Relaxed structures from a DFT study of SiClF3 adsorbed on Si-terminated CoSi2(111)

They can include metastable forms and reference structures, such as a clean host or a free molecule. Learned potentials proposed many of the starting structures, and made any amorphous part.

A slab (ClCo36F3Si73), relaxed in rev-vdW-DF2 with the first 54 atoms held:
113
Lattice="11.3475 0 0 -5.6737 9.8272 0 0 0 30" pbc="T T F"
Si 0 2.184 6
Si 3.783 2.184 6
Si 7.565 2.184 6
Si -1.891 5.46 6
Si 1.891 5.46 6
Si 5.674 5.46 6
Si -3.782 8.735 6
Si 0 8.735 6
Si 3.783 8.735 6
Co 1.891 1.092 6.772
Co 5.674 1.092 6.772
Co 9.456 1.092 6.772
Co 0 4.368 6.772
Co 3.783 4.368 6.772
Co 7.565 4.368 6.772
Co -1.891 7.643 6.772
Co 1.891 7.643 6.772
Co 5.674 7.643 6.772
Si 0 0 7.544
Si 3.783 0 7.544
Si 7.565 0 7.544
Si -1.891 3.276 7.544
Si 1.891 3.276 7.544
Si 5.674 3.276 7.544
Si -3.783 6.552 7.544
Si 0 6.552 7.544
Si 3.783 6.552 7.544
Si 1.891 1.092 9.088
Si 5.674 1.092 9.088
Si 9.456 1.092 9.088
Si 0 4.368 9.088
Si 3.783 4.368 9.088
Si 7.565 4.368 9.088
Si -1.891 7.643 9.088
Si 1.891 7.643 9.088
Si 5.674 7.643 9.088
Co 0 0 9.861
Co 3.783 0 9.861
Co 7.565 0 9.861
Co -1.891 3.276 9.861
Co 1.891 3.276 9.861
Co 5.674 3.276 9.861
Co -3.783 6.552 9.861
Co 0 6.552 9.861
Co 3.783 6.552 9.861
Si 0 2.184 10.633
Si 3.783 2.184 10.633
Si 7.565 2.184 10.633
Si -1.891 5.46 10.633
Si 1.891 5.46 10.633
Si 5.674 5.46 10.633
Si -3.782 8.735 10.633
Si 0 8.735 10.633
Si 3.783 8.735 10.633
Si -1.856 3.255 12.193
Si 1.927 3.255 12.193
Si 5.71 3.255 12.193
Si -3.746 6.529 12.193
Si 0.036 6.53 12.193
Si 3.819 6.53 12.193
Si -5.638 9.806 12.193
Si -1.855 9.806 12.193
Si 1.927 9.806 12.193
Co 0.032 2.165 12.937
Co 3.816 2.165 12.937
Co 7.598 2.165 12.938
Co -1.858 5.44 12.938
Co 1.924 5.44 12.938
Co 5.707 5.44 12.938
Co -3.749 8.715 12.937
Co 0.033 8.716 12.938
Co 3.815 8.715 12.937
Si 1.919 1.075 13.71
Si 5.702 1.075 13.713
Si 9.484 1.075 13.712
Si 0.028 4.351 13.713
Si 3.81 4.351 13.713
Si 7.593 4.351 13.715
Si -1.863 7.627 13.713
Si 1.919 7.627 13.713
Si 5.701 7.627 13.712
Si 0.028 2.167 15.255
Si 3.812 2.167 15.255
Si 7.594 2.167 15.256
Si -1.863 5.441 15.257
Si 1.92 5.442 15.256
Si 5.703 5.441 15.256
Si -3.753 8.716 15.255
Si 0.03 8.717 15.255
Si 3.81 8.717 15.255
Co 1.918 1.075 16.011
Co 5.702 1.075 16.015
Co 9.483 1.075 16.014
Co 0.027 4.351 16.016
Co 3.81 4.351 16.016
Co 7.593 4.351 16.019
Co -1.864 7.626 16.015
Co 1.919 7.627 16.017
Co 5.701 7.626 16.014
Si -1.868 3.261 16.699
Si 1.913 3.261 16.691
Si 5.695 3.261 16.698
Si -3.761 6.539 16.698
Si 0.022 6.538 16.696
Si 3.805 6.538 16.696
Si -5.652 9.813 16.686
Si -1.869 9.814 16.689
Si 1.913 9.814 16.696
F 0.559 1.721 19.812
F -3.815 9.33 19.778
F 3.129 1.736 19.852
Si 1.841 0.973 20.354
Cl 1.808 0.921 22.366

A slab (ClCo36F3Si73), relaxed in rev-vdW-DF2 with the first 54 atoms held:
113
Lattice="11.3475 0 0 -5.6737 9.8272 0 0 0 30" pbc="T T F"
Si 0 2.184 6
Si 3.783 2.184 6
Si 7.565 2.184 6
Si -1.891 5.46 6
Si 1.891 5.46 6
Si 5.674 5.46 6
Si -3.782 8.735 6
Si 0 8.735 6
Si 3.783 8.735 6
Co 1.891 1.092 6.772
Co 5.674 1.092 6.772
Co 9.456 1.092 6.772
Co 0 4.368 6.772
Co 3.783 4.368 6.772
Co 7.565 4.368 6.772
Co -1.891 7.643 6.772
Co 1.891 7.643 6.772
Co 5.674 7.643 6.772
Si 0 0 7.544
Si 3.783 0 7.544
Si 7.565 0 7.544
Si -1.891 3.276 7.544
Si 1.891 3.276 7.544
Si 5.674 3.276 7.544
Si -3.783 6.552 7.544
Si 0 6.552 7.544
Si 3.783 6.552 7.544
Si 1.891 1.092 9.088
Si 5.674 1.092 9.088
Si 9.456 1.092 9.088
Si 0 4.368 9.088
Si 3.783 4.368 9.088
Si 7.565 4.368 9.088
Si -1.891 7.643 9.088
Si 1.891 7.643 9.088
Si 5.674 7.643 9.088
Co 0 0 9.861
Co 3.783 0 9.861
Co 7.565 0 9.861
Co -1.891 3.276 9.861
Co 1.891 3.276 9.861
Co 5.674 3.276 9.861
Co -3.783 6.552 9.861
Co 0 6.552 9.861
Co 3.783 6.552 9.861
Si 0 2.184 10.633
Si 3.783 2.184 10.633
Si 7.565 2.184 10.633
Si -1.891 5.46 10.633
Si 1.891 5.46 10.633
Si 5.674 5.46 10.633
Si -3.782 8.735 10.633
Si 0 8.735 10.633
Si 3.783 8.735 10.633
Si -1.855 3.255 12.193
Si 1.927 3.255 12.193
Si 5.709 3.255 12.193
Si -3.747 6.531 12.193
Si 0.036 6.531 12.193
Si 3.818 6.531 12.193
Si -5.638 9.806 12.193
Si -1.855 9.806 12.193
Si 1.927 9.805 12.193
Co 0.033 2.164 12.938
Co 3.815 2.164 12.938
Co 7.598 2.164 12.937
Co -1.858 5.441 12.937
Co 1.924 5.44 12.938
Co 5.706 5.441 12.937
Co -3.75 8.716 12.938
Co 0.033 8.716 12.938
Co 3.815 8.716 12.938
Si 1.919 1.076 13.714
Si 5.701 1.075 13.713
Si 9.484 1.076 13.713
Si 0.028 4.351 13.713
Si 3.81 4.351 13.713
Si 7.593 4.352 13.709
Si -1.864 7.627 13.713
Si 1.919 7.627 13.715
Si 5.701 7.627 13.713
Si 0.03 2.166 15.256
Si 3.81 2.166 15.255
Si 7.594 2.165 15.256
Si -1.862 5.443 15.255
Si 1.92 5.443 15.256
Si 5.701 5.443 15.255
Si -3.754 8.719 15.256
Si 0.029 8.717 15.257
Si 3.811 8.717 15.257
Co 1.918 1.076 16.017
Co 5.701 1.075 16.015
Co 9.483 1.075 16.015
Co 0.028 4.351 16.015
Co 3.809 4.351 16.015
Co 7.592 4.351 16.009
Co -1.864 7.628 16.016
Co 1.918 7.626 16.018
Co 5.7 7.628 16.015
Si -1.869 3.263 16.689
Si 1.913 3.263 16.697
Si 5.695 3.263 16.689
Si -3.761 6.537 16.689
Si 0.02 6.537 16.699
Si 3.805 6.537 16.699
Si -5.652 9.814 16.697
Si -1.869 9.814 16.697
Si 1.913 9.814 16.696
F -2.479 5.119 19.822
F 6.3 5.123 19.826
Cl 7.58 2.456 20.044
Si 7.584 4.432 20.433
F 7.587 4.679 21.992

A slab (ClCo36F3Si73), relaxed in rev-vdW-DF2 with the first 54 atoms held:
113
Lattice="11.3475 0 0 -5.6737 9.8272 0 0 0 30" pbc="T T F"
Si 0 2.184 6
Si 3.783 2.184 6
Si 7.565 2.184 6
Si -1.891 5.46 6
Si 1.891 5.46 6
Si 5.674 5.46 6
Si -3.782 8.735 6
Si 0 8.735 6
Si 3.783 8.735 6
Co 1.891 1.092 6.772
Co 5.674 1.092 6.772
Co 9.456 1.092 6.772
Co 0 4.368 6.772
Co 3.783 4.368 6.772
Co 7.565 4.368 6.772
Co -1.891 7.643 6.772
Co 1.891 7.643 6.772
Co 5.674 7.643 6.772
Si 0 0 7.544
Si 3.783 0 7.544
Si 7.565 0 7.544
Si -1.891 3.276 7.544
Si 1.891 3.276 7.544
Si 5.674 3.276 7.544
Si -3.783 6.552 7.544
Si 0 6.552 7.544
Si 3.783 6.552 7.544
Si 1.891 1.092 9.088
Si 5.674 1.092 9.088
Si 9.456 1.092 9.088
Si 0 4.368 9.088
Si 3.783 4.368 9.088
Si 7.565 4.368 9.088
Si -1.891 7.643 9.088
Si 1.891 7.643 9.088
Si 5.674 7.643 9.088
Co 0 0 9.861
Co 3.783 0 9.861
Co 7.565 0 9.861
Co -1.891 3.276 9.861
Co 1.891 3.276 9.861
Co 5.674 3.276 9.861
Co -3.783 6.552 9.861
Co 0 6.552 9.861
Co 3.783 6.552 9.861
Si 0 2.184 10.633
Si 3.783 2.184 10.633
Si 7.565 2.184 10.633
Si -1.891 5.46 10.633
Si 1.891 5.46 10.633
Si 5.674 5.46 10.633
Si -3.782 8.735 10.633
Si 0 8.735 10.633
Si 3.783 8.735 10.633
Si -1.855 3.255 12.193
Si 1.927 3.255 12.193
Si 5.709 3.255 12.193
Si -3.747 6.531 12.193
Si 0.036 6.53 12.193
Si 3.818 6.53 12.193
Si -5.638 9.806 12.193
Si -1.856 9.807 12.193
Si 1.927 9.806 12.193
Co 0.033 2.165 12.937
Co 3.815 2.165 12.938
Co 7.597 2.165 12.937
Co -1.859 5.441 12.938
Co 1.924 5.44 12.938
Co 5.706 5.441 12.938
Co -3.75 8.716 12.938
Co 0.032 8.716 12.937
Co 3.815 8.716 12.937
Si 1.919 1.076 13.713
Si 5.701 1.076 13.712
Si 9.483 1.076 13.71
Si 0.027 4.352 13.713
Si 3.81 4.352 13.715
Si 7.592 4.352 13.713
Si -1.864 7.628 13.713
Si 1.918 7.627 13.712
Si 5.701 7.627 13.713
Si 0.029 2.168 15.255
Si 3.811 2.168 15.256
Si 7.592 2.168 15.255
Si -1.863 5.444 15.255
Si 1.92 5.442 15.256
Si 5.701 5.443 15.257
Si -3.754 8.718 15.256
Si 0.027 8.718 15.255
Si 3.811 8.718 15.255
Co 1.918 1.076 16.015
Co 5.7 1.076 16.014
Co 9.483 1.076 16.011
Co 0.027 4.353 16.015
Co 3.809 4.352 16.018
Co 7.591 4.353 16.015
Co -1.865 7.628 16.017
Co 1.918 7.627 16.015
Co 5.701 7.627 16.016
Si -1.87 3.263 16.689
Si 1.911 3.263 16.698
Si 5.696 3.263 16.698
Si -3.761 6.539 16.696
Si 0.021 6.539 16.696
Si 3.804 6.54 16.698
Si -5.653 9.815 16.691
Si -1.87 9.815 16.696
Si 1.912 9.814 16.687
F -0.653 1.823 19.847
F 8.125 1.837 19.772
F 3.724 9.431 19.817
Si 9.39 1.09 20.352
Cl 9.328 1.098 22.364

A slab (ClCo36F3Si73), relaxed in rev-vdW-DF2 with the first 54 atoms held:
113
Lattice="11.3475 0 0 -5.6737 9.8272 0 0 0 30" pbc="T T F"
Si 0 2.184 6
Si 3.783 2.184 6
Si 7.565 2.184 6
Si -1.891 5.46 6
Si 1.891 5.46 6
Si 5.674 5.46 6
Si -3.782 8.735 6
Si 0 8.735 6
Si 3.783 8.735 6
Co 1.891 1.092 6.772
Co 5.674 1.092 6.772
Co 9.456 1.092 6.772
Co 0 4.368 6.772
Co 3.783 4.368 6.772
Co 7.565 4.368 6.772
Co -1.891 7.643 6.772
Co 1.891 7.643 6.772
Co 5.674 7.643 6.772
Si 0 0 7.544
Si 3.783 0 7.544
Si 7.565 0 7.544
Si -1.891 3.276 7.544
Si 1.891 3.276 7.544
Si 5.674 3.276 7.544
Si -3.783 6.552 7.544
Si 0 6.552 7.544
Si 3.783 6.552 7.544
Si 1.891 1.092 9.088
Si 5.674 1.092 9.088
Si 9.456 1.092 9.088
Si 0 4.368 9.088
Si 3.783 4.368 9.088
Si 7.565 4.368 9.088
Si -1.891 7.643 9.088
Si 1.891 7.643 9.088
Si 5.674 7.643 9.088
Co 0 0 9.861
Co 3.783 0 9.861
Co 7.565 0 9.861
Co -1.891 3.276 9.861
Co 1.891 3.276 9.861
Co 5.674 3.276 9.861
Co -3.783 6.552 9.861
Co 0 6.552 9.861
Co 3.783 6.552 9.861
Si 0 2.184 10.633
Si 3.783 2.184 10.633
Si 7.565 2.184 10.633
Si -1.891 5.46 10.633
Si 1.891 5.46 10.633
Si 5.674 5.46 10.633
Si -3.782 8.735 10.633
Si 0 8.735 10.633
Si 3.783 8.735 10.633
Si -1.855 3.255 12.193
Si 1.928 3.254 12.193
Si 5.71 3.255 12.193
Si -3.746 6.531 12.193
Si 0.036 6.53 12.193
Si 3.819 6.531 12.193
Si -5.637 9.807 12.193
Si -1.856 9.807 12.193
Si 1.928 9.807 12.193
Co 0.033 2.165 12.938
Co 3.815 2.164 12.938
Co 7.598 2.165 12.938
Co -1.858 5.44 12.938
Co 1.924 5.44 12.937
Co 5.707 5.44 12.938
Co -3.749 8.716 12.938
Co 0.032 8.717 12.937
Co 3.817 8.717 12.937
Si 1.919 1.076 13.715
Si 5.702 1.076 13.713
Si 9.484 1.076 13.713
Si 0.028 4.351 13.713
Si 3.811 4.351 13.713
Si 7.593 4.352 13.714
Si -1.863 7.627 13.713
Si 1.919 7.628 13.709
Si 5.702 7.627 13.713
Si 0.03 2.167 15.257
Si 3.811 2.166 15.256
Si 7.594 2.168 15.256
Si -1.862 5.442 15.256
Si 1.921 5.442 15.256
Si 5.704 5.442 15.255
Si -3.753 8.719 15.256
Si 0.028 8.719 15.255
Si 3.813 8.719 15.255
Co 1.919 1.075 16.018
Co 5.701 1.076 16.015
Co 9.485 1.077 16.016
Co 0.028 4.351 16.016
Co 3.811 4.351 16.015
Co 7.593 4.352 16.017
Co -1.864 7.627 16.015
Co 1.919 7.627 16.009
Co 5.702 7.627 16.015
Si -1.869 3.263 16.697
Si 1.914 3.263 16.697
Si 5.696 3.263 16.697
Si -3.76 6.539 16.697
Si 0.023 6.54 16.69
Si 3.805 6.539 16.688
Si -5.653 9.813 16.699
Si -1.867 9.813 16.699
Si 1.914 9.814 16.689
F 0.661 8.399 19.831
F 3.23 8.427 19.818
Cl 1.975 5.749 20.051
Si 1.956 7.726 20.436
F 1.962 7.977 21.993

A slab (ClCo36F3Si73), relaxed in rev-vdW-DF2 with the first 54 atoms held:
113
Lattice="11.3475 0 0 -5.6737 9.8272 0 0 0 30" pbc="T T F"
Si 0 2.184 6
Si 3.783 2.184 6
Si 7.565 2.184 6
Si -1.891 5.46 6
Si 1.891 5.46 6
Si 5.674 5.46 6
Si -3.782 8.735 6
Si 0 8.735 6
Si 3.783 8.735 6
Co 1.891 1.092 6.772
Co 5.674 1.092 6.772
Co 9.456 1.092 6.772
Co 0 4.368 6.772
Co 3.783 4.368 6.772
Co 7.565 4.368 6.772
Co -1.891 7.643 6.772
Co 1.891 7.643 6.772
Co 5.674 7.643 6.772
Si 0 0 7.544
Si 3.783 0 7.544
Si 7.565 0 7.544
Si -1.891 3.276 7.544
Si 1.891 3.276 7.544
Si 5.674 3.276 7.544
Si -3.783 6.552 7.544
Si 0 6.552 7.544
Si 3.783 6.552 7.544
Si 1.891 1.092 9.088
Si 5.674 1.092 9.088
Si 9.456 1.092 9.088
Si 0 4.368 9.088
Si 3.783 4.368 9.088
Si 7.565 4.368 9.088
Si -1.891 7.643 9.088
Si 1.891 7.643 9.088
Si 5.674 7.643 9.088
Co 0 0 9.861
Co 3.783 0 9.861
Co 7.565 0 9.861
Co -1.891 3.276 9.861
Co 1.891 3.276 9.861
Co 5.674 3.276 9.861
Co -3.783 6.552 9.861
Co 0 6.552 9.861
Co 3.783 6.552 9.861
Si 0 2.184 10.633
Si 3.783 2.184 10.633
Si 7.565 2.184 10.633
Si -1.891 5.46 10.633
Si 1.891 5.46 10.633
Si 5.674 5.46 10.633
Si -3.782 8.735 10.633
Si 0 8.735 10.633
Si 3.783 8.735 10.633
Si -1.856 3.255 12.193
Si 1.927 3.255 12.193
Si 5.709 3.255 12.193
Si -3.747 6.531 12.193
Si 0.036 6.531 12.193
Si 3.819 6.531 12.193
Si -5.638 9.806 12.193
Si -1.856 9.807 12.193
Si 1.927 9.806 12.193
Co 0.033 2.164 12.937
Co 3.815 2.165 12.938
Co 7.597 2.165 12.938
Co -1.859 5.441 12.937
Co 1.924 5.441 12.937
Co 5.706 5.441 12.938
Co -3.75 8.716 12.938
Co 0.033 8.717 12.938
Co 3.815 8.716 12.938
Si 1.919 1.076 13.713
Si 5.701 1.076 13.713
Si 9.483 1.076 13.713
Si 0.027 4.352 13.71
Si 3.81 4.352 13.713
Si 7.592 4.352 13.713
Si -1.864 7.628 13.713
Si 1.919 7.628 13.713
Si 5.701 7.628 13.715
Si 0.028 2.167 15.256
Si 3.812 2.167 15.256
Si 7.593 2.167 15.255
Si -1.864 5.444 15.255
Si 1.92 5.444 15.255
Si 5.702 5.444 15.257
Si -3.755 8.719 15.257
Si 0.028 8.72 15.255
Si 3.812 8.719 15.256
Co 1.918 1.076 16.015
Co 5.7 1.077 16.017
Co 9.483 1.076 16.015
Co 0.027 4.352 16.011
Co 3.81 4.352 16.015
Co 7.591 4.352 16.015
Co -1.865 7.629 16.015
Co 1.918 7.628 16.015
Co 5.701 7.628 16.018
Si -1.87 3.263 16.689
Si 1.912 3.264 16.69
Si 5.695 3.264 16.696
Si -3.76 6.539 16.698
Si 0.021 6.54 16.688
Si 3.803 6.539 16.698
Si -5.652 9.816 16.698
Si -1.87 9.815 16.696
Si 1.913 9.815 16.696
F -0.015 2.907 19.835
F -1.292 5.138 19.812
F 1.278 5.128 19.82
Si -0.012 4.396 20.363
Cl -0.018 4.414 22.376
